Relaxed structures from a DFT study of MoCl5 adsorbed on Mo(110) precovered with 14.3 Zn per nm²

They can include metastable forms and reference structures, such as a clean host or a free molecule. Learned potentials proposed many of the starting structures, and made any amorphous part.

A slab (Cl5Mo65Zn16, net moment 2.9 μB), relaxed in rev-vdW-DF2 with the first 32 atoms held:
86
Lattice="10.9074 0 0 -3.6358 10.2836 0 0 0 27.5" pbc="T T F"
Mo 0 0 6
Mo 2.727 0 6
Mo 5.454 0 6
Mo 8.181 0 6
Mo -0.909 2.571 6
Mo 1.818 2.571 6
Mo 4.545 2.571 6
Mo 7.272 2.571 6
Mo -1.818 5.142 6
Mo 0.909 5.142 6
Mo 3.636 5.142 6
Mo 6.363 5.142 6
Mo -2.727 7.713 6
Mo 0 7.713 6
Mo 2.727 7.713 6
Mo 5.454 7.713 6
Mo 0.909 1.285 8.226
Mo 3.636 1.285 8.226
Mo 6.363 1.285 8.226
Mo 9.089 1.285 8.226
Mo 0 3.856 8.226
Mo 2.727 3.856 8.226
Mo 5.454 3.856 8.226
Mo 8.181 3.856 8.226
Mo -0.909 6.427 8.226
Mo 1.818 6.427 8.226
Mo 4.545 6.427 8.226
Mo 7.272 6.427 8.226
Mo -1.818 8.998 8.226
Mo 0.909 8.998 8.226
Mo 3.636 8.998 8.226
Mo 6.363 8.998 8.226
Mo 8.183 0.003 10.439
Mo 7.262 2.577 10.447
Mo 9.996 2.568 10.44
Mo -3.626 10.277 10.447
Mo 1.812 2.573 10.453
Mo 4.537 2.577 10.455
Mo -1.814 5.138 10.454
Mo 0.911 5.145 10.477
Mo 3.625 5.15 10.474
Mo 6.354 5.148 10.456
Mo -2.719 7.707 10.456
Mo 0.011 7.705 10.474
Mo 2.725 7.71 10.477
Mo 5.449 7.717 10.453
Mo -0.901 10.278 10.456
Mo 1.824 10.281 10.453
Mo 0.903 1.271 12.614
Mo 3.636 1.285 12.61
Mo 6.368 1.3 12.615
Mo 9.091 1.285 12.57
Mo 8.169 3.846 12.614
Mo 7.272 6.427 12.612
Mo 6.375 9.008 12.614
Mo -0.008 3.845 12.672
Mo 2.72 3.853 12.691
Mo 5.445 3.862 12.663
Mo -0.909 6.42 12.694
Mo 1.818 6.427 12.732
Mo 4.545 6.435 12.692
Mo -1.809 8.993 12.664
Mo 0.916 9.002 12.691
Mo 3.644 9.01 12.671
Zn 2.741 0.054 14.804
Zn 5.476 0.093 14.794
Zn 8.248 0.116 14.783
Zn 1.777 2.494 14.793
Zn 4.51 2.532 14.805
Zn 9.912 2.47 14.782
Zn 7.204 2.62 14.837
Zn 9.004 5.088 14.792
Zn 6.384 5.187 14.805
Zn 8.138 7.683 14.805
Zn 5.517 7.78 14.793
Zn -3.587 10.25 14.836
Zn 0.848 5.088 14.857
Zn 3.633 5.137 14.883
Zn -0.022 7.734 14.884
Zn 2.762 7.782 14.852
Cl 0.399 4.449 17.164
Cl 3.827 5.017 17.235
Cl -0.188 7.86 17.238
Cl 3.231 8.434 17.155
Mo 1.819 6.438 17.277
Cl 1.824 6.445 19.581

A slab (Cl5Mo65Zn16, net moment 2.9 μB), relaxed in rev-vdW-DF2 with the first 32 atoms held:
86
Lattice="10.9074 0 0 -3.6358 10.2836 0 0 0 27.5" pbc="T T F"
Mo 0 0 6
Mo 2.727 0 6
Mo 5.454 0 6
Mo 8.181 0 6
Mo -0.909 2.571 6
Mo 1.818 2.571 6
Mo 4.545 2.571 6
Mo 7.272 2.571 6
Mo -1.818 5.142 6
Mo 0.909 5.142 6
Mo 3.636 5.142 6
Mo 6.363 5.142 6
Mo -2.727 7.713 6
Mo 0 7.713 6
Mo 2.727 7.713 6
Mo 5.454 7.713 6
Mo 0.909 1.285 8.226
Mo 3.636 1.285 8.226
Mo 6.363 1.285 8.226
Mo 9.089 1.285 8.226
Mo 0 3.856 8.226
Mo 2.727 3.856 8.226
Mo 5.454 3.856 8.226
Mo 8.181 3.856 8.226
Mo -0.909 6.427 8.226
Mo 1.818 6.427 8.226
Mo 4.545 6.427 8.226
Mo 7.272 6.427 8.226
Mo -1.818 8.998 8.226
Mo 0.909 8.998 8.226
Mo 3.636 8.998 8.226
Mo 6.363 8.998 8.226
Mo 2.718 0.007 10.447
Mo 0.002 7.716 10.439
Mo 2.736 7.706 10.447
Mo 1.816 10.28 10.439
Mo 8.175 0.003 10.453
Mo 10.9 0.006 10.456
Mo 1.81 2.576 10.456
Mo 4.549 2.567 10.453
Mo 7.273 2.574 10.476
Mo 9.988 2.579 10.473
Mo 0.905 5.146 10.453
Mo 3.644 5.136 10.456
Mo 6.374 5.134 10.473
Mo 9.088 5.139 10.476
Mo -2.721 7.71 10.453
Mo 5.462 7.707 10.456
Mo 3.624 1.275 12.615
Mo 2.727 3.856 12.612
Mo 1.83 6.437 12.615
Mo -1.812 9.013 12.615
Mo 0.909 8.998 12.57
Mo 3.63 8.983 12.615
Mo 6.363 8.998 12.611
Mo 0.901 1.291 12.664
Mo 6.355 1.274 12.671
Mo 9.082 1.282 12.691
Mo 5.453 3.848 12.691
Mo 0.001 3.864 12.691
Mo 8.181 3.856 12.731
Mo -0.901 6.439 12.671
Mo 4.553 6.421 12.664
Mo 7.279 6.431 12.691
Zn 2.667 0.042 14.837
Zn 4.472 2.515 14.793
Zn 1.849 2.61 14.804
Zn 3.598 5.107 14.804
Zn 0.975 5.202 14.793
Zn 2.78 7.676 14.837
Zn -2.698 7.8 14.793
Zn 0.072 7.822 14.783
Zn 5.474 7.76 14.804
Zn 1.739 10.179 14.783
Zn 4.509 10.201 14.793
Zn 7.245 10.241 14.804
Zn 7.224 2.511 14.853
Zn -0.9 2.564 14.882
Zn -1.777 5.207 14.853
Zn 6.346 5.154 14.882
Cl 6.767 1.861 17.159
Cl -0.718 2.436 17.234
Cl 6.171 5.279 17.234
Cl -1.315 5.853 17.159
Mo 8.18 3.857 17.276
Cl 8.181 3.857 19.579

A slab (Cl5Mo65Zn16, net moment 2.2 μB), relaxed in rev-vdW-DF2 with the first 32 atoms held:
86
Lattice="10.9074 0 0 -3.6358 10.2836 0 0 0 27.5" pbc="T T F"
Mo 0 0 6
Mo 2.727 0 6
Mo 5.454 0 6
Mo 8.181 0 6
Mo -0.909 2.571 6
Mo 1.818 2.571 6
Mo 4.545 2.571 6
Mo 7.272 2.571 6
Mo -1.818 5.142 6
Mo 0.909 5.142 6
Mo 3.636 5.142 6
Mo 6.363 5.142 6
Mo -2.727 7.713 6
Mo 0 7.713 6
Mo 2.727 7.713 6
Mo 5.454 7.713 6
Mo 0.909 1.285 8.226
Mo 3.636 1.285 8.226
Mo 6.363 1.285 8.226
Mo 9.089 1.285 8.226
Mo 0 3.856 8.226
Mo 2.727 3.856 8.226
Mo 5.454 3.856 8.226
Mo 8.181 3.856 8.226
Mo -0.909 6.427 8.226
Mo 1.818 6.427 8.226
Mo 4.545 6.427 8.226
Mo 7.272 6.427 8.226
Mo -1.818 8.998 8.226
Mo 0.909 8.998 8.226
Mo 3.636 8.998 8.226
Mo 6.363 8.998 8.226
Mo 7.274 2.567 10.449
Mo 1.822 10.283 10.449
Mo 2.727 0.003 10.461
Mo -0.907 2.57 10.469
Mo 1.82 2.576 10.453
Mo 4.544 2.572 10.45
Mo 0.904 5.145 10.457
Mo 3.632 5.139 10.453
Mo 6.36 5.141 10.461
Mo 9.085 5.144 10.456
Mo -0.004 7.717 10.456
Mo 2.728 7.711 10.469
Mo 5.456 7.71 10.459
Mo 8.177 7.715 10.452
Mo -3.632 10.282 10.459
Mo 4.549 10.281 10.453
Mo 6.362 1.286 12.583
Mo 5.45 3.849 12.65
Mo 0.003 3.865 12.635
Mo 2.731 3.854 12.607
Mo 1.811 6.422 12.635
Mo 7.248 6.404 12.642
Mo -1.803 9.029 12.642
Mo 0.911 1.278 12.687
Mo 3.642 1.292 12.65
Mo 9.091 1.288 12.651
Mo 8.181 3.858 12.676
Mo -0.918 6.434 12.674
Mo 4.552 6.427 12.687
Mo 0.907 8.998 12.676
Mo 3.634 8.996 12.651
Mo 6.359 9.001 12.667
Zn 8.141 7.742 14.707
Zn 2.816 0.047 14.844
Zn 5.531 0.039 14.799
Zn 8.146 0.024 14.798
Zn 7.261 2.485 14.799
Zn -0.917 2.605 14.792
Zn 1.842 2.62 14.819
Zn 4.556 2.563 14.845
Zn 6.349 5.042 14.843
Zn 0.95 5.114 14.846
Zn 3.598 5.103 14.819
Zn 2.693 7.708 14.792
Zn 0.002 0.019 14.881
Zn -1.756 5.158 14.854
Zn 0.006 7.65 14.854
Zn 5.438 7.704 14.881
Cl 7.862 5.543 16.957
Cl -0.789 8.742 16.956
Cl -0.046 0.179 17.318
Cl 5.271 7.694 17.318
Mo 7.632 8.101 17.265
Cl -2.621 7.641 19.425

A slab (Cl5Mo65Zn16, net moment 2.2 μB), relaxed in rev-vdW-DF2 with the first 32 atoms held:
86
Lattice="10.9074 0 0 -3.6358 10.2836 0 0 0 27.5" pbc="T T F"
Mo 0 0 6
Mo 2.727 0 6
Mo 5.454 0 6
Mo 8.181 0 6
Mo -0.909 2.571 6
Mo 1.818 2.571 6
Mo 4.545 2.571 6
Mo 7.272 2.571 6
Mo -1.818 5.142 6
Mo 0.909 5.142 6
Mo 3.636 5.142 6
Mo 6.363 5.142 6
Mo -2.727 7.713 6
Mo 0 7.713 6
Mo 2.727 7.713 6
Mo 5.454 7.713 6
Mo 0.909 1.285 8.226
Mo 3.636 1.285 8.226
Mo 6.363 1.285 8.226
Mo 9.089 1.285 8.226
Mo 0 3.856 8.226
Mo 2.727 3.856 8.226
Mo 5.454 3.856 8.226
Mo 8.181 3.856 8.226
Mo -0.909 6.427 8.226
Mo 1.818 6.427 8.226
Mo 4.545 6.427 8.226
Mo 7.272 6.427 8.226
Mo -1.818 8.998 8.226
Mo 0.909 8.998 8.226
Mo 3.636 8.998 8.226
Mo 6.363 8.998 8.226
Mo 8.177 0.001 10.449
Mo 2.725 7.716 10.45
Mo 2.723 0.001 10.459
Mo 5.45 0.003 10.453
Mo -0.905 2.567 10.456
Mo 1.822 2.568 10.452
Mo 4.543 2.574 10.459
Mo 7.27 2.573 10.469
Mo -1.813 5.139 10.457
Mo 0.914 5.139 10.456
Mo 3.639 5.142 10.461
Mo 6.367 5.145 10.453
Mo -0.002 7.713 10.469
Mo 5.455 7.712 10.45
Mo 8.179 7.708 10.453
Mo -3.636 10.281 10.461
Mo 0.895 1.255 12.642
Mo 2.751 3.88 12.642
Mo 8.188 3.862 12.636
Mo -0.911 6.419 12.636
Mo 7.269 6.429 12.607
Mo 3.637 8.998 12.583
Mo 3.64 1.282 12.668
Mo 6.366 1.287 12.651
Mo 9.092 1.286 12.677
Mo 0.01 3.849 12.673
Mo 5.447 3.856 12.687
Mo 1.818 6.425 12.676
Mo 4.549 6.434 12.652
Mo -1.82 9.005 12.687
Mo 0.908 8.995 12.651
Mo 6.357 8.992 12.651
Zn 1.86 2.542 14.709
Zn 7.307 2.575 14.792
Zn 3.648 5.242 14.844
Zn 6.402 5.18 14.819
Zn 9.05 5.171 14.847
Zn 0.008 7.678 14.792
Zn 5.444 7.719 14.845
Zn 8.158 7.664 14.819
Zn 2.738 7.799 14.799
Zn 4.467 10.244 14.799
Zn 7.181 10.239 14.843
Zn 1.852 10.259 14.799
Zn -0.913 2.638 14.856
Zn 4.562 2.578 14.88
Zn 0.846 5.123 14.854
Zn -0.912 10.266 14.882
Cl -0.121 1.546 16.955
Cl 2.151 4.744 16.956
Mo 2.371 2.185 17.264
Cl 4.731 2.585 17.319
Cl -0.866 10.106 17.317
Cl 1.707 2.655 19.42

A slab (Cl5Mo65Zn16, net moment 2.9 μB), relaxed in rev-vdW-DF2 with the first 32 atoms held:
86
Lattice="10.9074 0 0 -3.6358 10.2836 0 0 0 27.5" pbc="T T F"
Mo 0 0 6
Mo 2.727 0 6
Mo 5.454 0 6
Mo 8.181 0 6
Mo -0.909 2.571 6
Mo 1.818 2.571 6
Mo 4.545 2.571 6
Mo 7.272 2.571 6
Mo -1.818 5.142 6
Mo 0.909 5.142 6
Mo 3.636 5.142 6
Mo 6.363 5.142 6
Mo -2.727 7.713 6
Mo 0 7.713 6
Mo 2.727 7.713 6
Mo 5.454 7.713 6
Mo 0.909 1.285 8.226
Mo 3.636 1.285 8.226
Mo 6.363 1.285 8.226
Mo 9.089 1.285 8.226
Mo 0 3.856 8.226
Mo 2.727 3.856 8.226
Mo 5.454 3.856 8.226
Mo 8.181 3.856 8.226
Mo -0.909 6.427 8.226
Mo 1.818 6.427 8.226
Mo 4.545 6.427 8.226
Mo 7.272 6.427 8.226
Mo -1.818 8.998 8.226
Mo 0.909 8.998 8.226
Mo 3.636 8.998 8.226
Mo 6.363 8.998 8.226
Mo 10.898 0.007 10.447
Mo -2.724 7.716 10.439
Mo 0.009 7.706 10.447
Mo -0.911 10.28 10.439
Mo 5.448 0.003 10.453
Mo 8.173 0.006 10.456
Mo 1.822 2.567 10.453
Mo 4.547 2.574 10.477
Mo 7.261 2.579 10.474
Mo 9.99 2.576 10.456
Mo 0.917 5.136 10.456
Mo 3.647 5.134 10.474
Mo 6.361 5.139 10.477
Mo 9.085 5.146 10.453
Mo 2.735 7.707 10.456
Mo 5.459 7.71 10.453
Mo 0.898 1.275 12.615
Mo 0 3.857 12.612
Mo -0.896 6.438 12.614
Mo -1.817 8.998 12.57
Mo 0.904 8.983 12.614
Mo 3.636 8.998 12.612
Mo 6.369 9.013 12.614
Mo 3.628 1.275 12.672
Mo 6.356 1.282 12.692
Mo 9.082 1.292 12.663
Mo 2.726 3.849 12.692
Mo 5.454 3.857 12.732
Mo 8.182 3.864 12.691
Mo 1.827 6.422 12.664
Mo 4.553 6.431 12.691
Mo 7.28 6.439 12.672
Zn 10.846 0.044 14.838
Zn 1.745 2.515 14.793
Zn -0.877 2.61 14.805
Zn 0.87 5.108 14.805
Zn -1.751 5.204 14.792
Zn 0.055 7.675 14.838
Zn -2.653 7.825 14.784
Zn 2.746 7.761 14.805
Zn 5.482 7.803 14.791
Zn -0.989 10.177 14.783
Zn 1.782 10.2 14.791
Zn 4.518 10.242 14.804
Zn 4.498 2.511 14.855
Zn 7.283 2.566 14.883
Zn 3.618 5.154 14.882
Zn 6.403 5.21 14.855
Cl 4.033 1.871 17.16
Cl 7.457 2.439 17.235
Cl 3.446 5.287 17.235
Cl 6.867 5.854 17.161
Mo 5.451 3.862 17.278
Cl 5.449 3.859 19.581
